Relaxed structures: Cu3Au(111) on La2SiO5(−101) (X1 oxyorthosilicate structure)

The metal film is strained to fit the substrate, and the learned potential PET-MAD placed it. DFT then relaxed the substrate's upper half and the film's two nearest planes, with the rest of the film rigid.

The substrate's slab alone (32 La, 80 O and 16 Si atoms), relaxed in r2SCAN+rVV10:
128
Lattice="-9.7047 0 0 0 -14.9259 0 0 0 31.1811" pbc="T T F"
O -1.15 -14.309 5.5
O -1.15 -6.846 5.5
O -4.599 -11.032 5.762
O -4.599 -3.569 5.762
O -7.136 -12.188 5.928
O -7.136 -4.725 5.928
O -2.465 -9.327 6.047
O -2.465 -1.864 6.047
O -7.154 -8.383 6.165
O -7.154 -0.92 6.165
La -8.573 -14.021 6.425
La -2.511 -12.241 6.361
La -8.573 -6.558 6.425
La -2.511 -4.778 6.361
Si -1.699 -8 6.542
Si -1.699 -0.537 6.542
Si -5.698 -11.859 6.633
Si -5.698 -4.396 6.633
La -4.842 -8.775 6.825
La -4.842 -1.312 6.825
La -8.412 -10.226 6.858
La -8.412 -2.763 6.858
O -0.263 -12.048 7.126
O -0.263 -4.585 7.126
O -4.922 -13.15 7.206
O -4.922 -5.688 7.206
O -0.341 -8.408 7.402
O -0.341 -0.945 7.402
O -2.771 -14.604 7.454
O -2.771 -7.141 7.454
O -6.142 -10.715 7.765
O -6.142 -3.252 7.765
O -2.663 -11.723 8.635
O -2.663 -4.26 8.635
O -8.469 -13.94 8.927
O -6.057 -7.782 8.937
O -8.469 -6.477 8.927
O -6.057 -0.319 8.937
O -3.936 -9.323 9.116
O -3.936 -1.86 9.116
O -8.627 -10.262 9.195
O -8.627 -2.799 9.195
La -3.975 -13.834 9.443
La -3.975 -6.371 9.443
La -0.358 -12.128 9.576
La -0.358 -4.665 9.576
Si -3.194 -10.608 9.734
Si -3.194 -3.145 9.734
Si -7.126 -14.349 9.789
Si -7.126 -6.886 9.789
La -0.274 -8.389 9.946
La -0.274 -0.925 9.946
La -6.351 -10.037 10.086
La -6.351 -2.574 10.086
O -1.666 -13.981 10.34
O -1.666 -6.518 10.34
O -6.379 -13.057 10.385
O -6.379 -5.595 10.385
O -4.241 -11.471 10.637
O -1.83 -10.223 10.556
O -4.241 -4.008 10.637
O -1.83 -2.76 10.556
O -7.688 -7.971 10.896
O -7.688 -0.508 10.896
O -4.089 -14.449 11.826
O -4.089 -6.986 11.826
O -7.572 -10.929 12.092
O -7.572 -3.466 12.092
O -0.278 -12.169 12.171
O -0.278 -4.706 12.171
O -5.435 -9.34 12.337
O -5.435 -1.877 12.337
O -0.44 -8.415 12.378
O -0.44 -0.952 12.378
La -5.459 -12.361 12.633
La -5.459 -4.898 12.633
La -1.827 -14.007 12.777
La -1.827 -6.544 12.777
Si -4.678 -8.054 12.933
Si -4.678 -0.591 12.933
Si -8.62 -11.788 12.997
Si -8.62 -4.325 12.997
La -1.748 -10.266 13.149
La -1.748 -2.803 13.149
La -7.837 -8.56 13.277
La -7.837 -1.097 13.277
O -3.184 -12.134 13.524
O -3.184 -4.671 13.524
O -7.882 -13.077 13.611
O -7.882 -5.614 13.611
O -5.749 -14.61 13.773
O -3.345 -8.468 13.808
O -5.749 -7.147 13.773
O -3.345 -1.005 13.808
O -9.149 -10.674 14.097
O -9.149 -3.211 14.097
O -5.667 -11.682 14.95
O -5.667 -4.219 14.95
O -1.767 -13.987 15.321
O -9.047 -7.804 15.27
O -1.767 -6.524 15.321
O -9.047 -0.341 15.27
O -6.887 -9.245 15.511
O -6.887 -1.782 15.511
O -1.838 -10.35 15.602
O -1.838 -2.887 15.602
La -6.971 -13.622 15.895
La -3.399 -12.17 15.861
La -6.971 -6.159 15.895
La -3.399 -4.707 15.861
Si -6.112 -10.538 16.082
Si -6.112 -3.075 16.082
Si -0.411 -14.401 16.181
Si -0.411 -6.938 16.181
La -3.242 -8.373 16.301
La -3.242 -0.91 16.301
La -9.305 -10.156 16.372
La -9.305 -2.693 16.372
O -4.661 -14.011 16.554
O -4.661 -6.548 16.554
O -9.342 -13.079 16.677
O -9.342 -5.615 16.677
O -4.676 -10.21 16.79
O -4.676 -2.748 16.79
O -7.208 -11.369 16.953
O -7.208 -3.906 16.953
O -0.965 -8.084 17.226
O -0.965 -0.621 17.226

The strained film alone (24 Au and 72 Cu atoms), relaxed in r2SCAN+rVV10:
96
Lattice="-9.7047 0 0 0 -14.9259 0 0 0 31.1811" pbc="T T F"
Cu -7.695 -13.98 19.548
Au -2.691 -13.98 19.462
Au -7.543 -11.492 19.462
Cu -2.843 -11.492 19.548
Cu -7.695 -9.004 19.548
Au -2.691 -9.004 19.462
Au -7.543 -6.517 19.462
Cu -2.843 -6.517 19.548
Cu -7.695 -4.029 19.548
Au -2.691 -4.029 19.462
Au -7.543 -1.541 19.462
Cu -2.843 -1.541 19.548
Cu -0.247 -12.758 19.556
Cu -5.099 -12.713 19.555
Cu -5.099 -10.271 19.556
Cu -0.247 -10.225 19.555
Cu -0.247 -7.783 19.556
Cu -5.099 -7.738 19.555
Cu -5.099 -5.295 19.556
Cu -0.247 -5.25 19.555
Cu -5.099 -2.762 19.555
Cu -0.247 -2.808 19.556
Cu -5.099 -0.32 19.556
Cu -0.247 -0.275 19.555
Au -6.073 -13.979 21.626
Cu -1.215 -13.979 21.629
Cu -8.483 -12.726 21.638
Cu -3.631 -12.744 21.639
Cu -6.068 -11.491 21.629
Au -1.221 -11.491 21.626
Cu -8.483 -10.256 21.639
Cu -3.631 -10.239 21.638
Au -6.073 -9.004 21.626
Cu -1.215 -9.004 21.629
Cu -8.483 -7.751 21.638
Cu -3.631 -7.769 21.639
Cu -6.068 -6.516 21.629
Au -1.221 -6.516 21.626
Cu -8.483 -5.281 21.639
Cu -3.631 -5.263 21.638
Au -6.073 -4.028 21.626
Cu -1.215 -4.028 21.629
Cu -8.483 -2.776 21.638
Cu -3.631 -2.793 21.639
Cu -6.068 -1.541 21.629
Au -1.221 -1.541 21.626
Cu -8.483 -0.306 21.639
Cu -3.631 -0.288 21.638
Au -9.416 -13.977 23.746
Cu -4.564 -13.977 23.746
Cu -6.99 -12.734 23.746
Cu -2.138 -12.734 23.746
Cu -9.416 -11.49 23.746
Au -4.564 -11.49 23.746
Cu -6.99 -10.246 23.746
Cu -2.138 -10.246 23.746
Au -9.416 -9.002 23.746
Cu -4.564 -9.002 23.746
Cu -6.99 -7.758 23.746
Cu -2.138 -7.758 23.746
Cu -9.416 -6.514 23.746
Au -4.564 -6.514 23.746
Cu -6.99 -5.271 23.746
Cu -2.138 -5.271 23.746
Au -9.416 -4.027 23.746
Cu -4.564 -4.027 23.746
Cu -6.99 -2.783 23.746
Cu -2.138 -2.783 23.746
Cu -9.416 -1.539 23.746
Au -4.564 -1.539 23.746
Cu -6.99 -0.295 23.746
Cu -2.138 -0.295 23.746
Cu -7.799 -13.977 25.892
Au -2.947 -13.977 25.892
Cu -5.373 -12.733 25.892
Cu -0.52 -12.734 25.892
Au -7.799 -11.49 25.892
Cu -2.947 -11.49 25.892
Cu -5.373 -10.246 25.892
Cu -0.52 -10.246 25.892
Cu -7.799 -9.002 25.892
Au -2.947 -9.002 25.892
Cu -5.373 -7.758 25.892
Cu -0.52 -7.758 25.892
Au -7.799 -6.514 25.892
Cu -2.947 -6.514 25.892
Cu -5.373 -5.271 25.892
Cu -0.52 -5.271 25.892
Cu -7.799 -4.027 25.892
Au -2.947 -4.027 25.892
Cu -5.373 -2.783 25.892
Cu -0.52 -2.783 25.892
Au -7.799 -1.539 25.892
Cu -2.947 -1.539 25.892
Cu -5.373 -0.295 25.892
Cu -0.52 -0.295 25.892
